Relaxed surfaces of Mn4NaCa3Sn4 (P4mm)

Miller indices refer to the conventional cell with roughly a = 6.4 Å, c = 7.5 Å. A slab's termination, or an adsorbate's site, needn't be the most stable one. Unless it was free, the lattice is the bulk crystal's, which may come from another functional.

A (001) slab (6 Ca, 8 Mn, 2 Na and 8 Sn atoms), relaxed in r2SCAN with the first 8 atoms held:
24
Lattice="6.3227 0 0 0 6.3227 0 0 0 27.5538" pbc="T T F"
Sn 3.161 0 11.696
Sn 0 3.161 11.696
Na 0 0 12.542
Ca 3.161 3.161 12.457
Ca 3.161 0 15.012
Ca 0 3.161 15.012
Sn 0 0 15.794
Sn 3.161 3.161 15.814
Ca 3.161 0 7.635
Ca 0 3.161 7.635
Sn 0 0 8.221
Sn 3.161 3.161 8.323
Mn 1.551 1.551 10.02
Mn 4.772 1.551 10.02
Mn 1.551 4.772 10.02
Mn 4.772 4.772 10.02
Mn 1.561 1.561 17.507
Mn 4.762 1.561 17.506
Mn 1.561 4.762 17.506
Mn 4.762 4.762 17.507
Sn 3.161 0 19.209
Sn 0 3.161 19.209
Ca 3.161 3.161 19.883
Na 0 0 20.048
